Relaxed crystal structures

KMnGe (P4/nmm), relaxed in r2SCAN:
{"group": "P4/nmm", "origin": 2, "cell": {"a": 4.569, "c": 7.561}, "sites": [["Mn", "2a", 0.75, 0.25, 0], ["Ge", "2c", 0.25, 0.25, 0.1598], ["K", "2c", 0.25, 0.25, 0.6474]]}
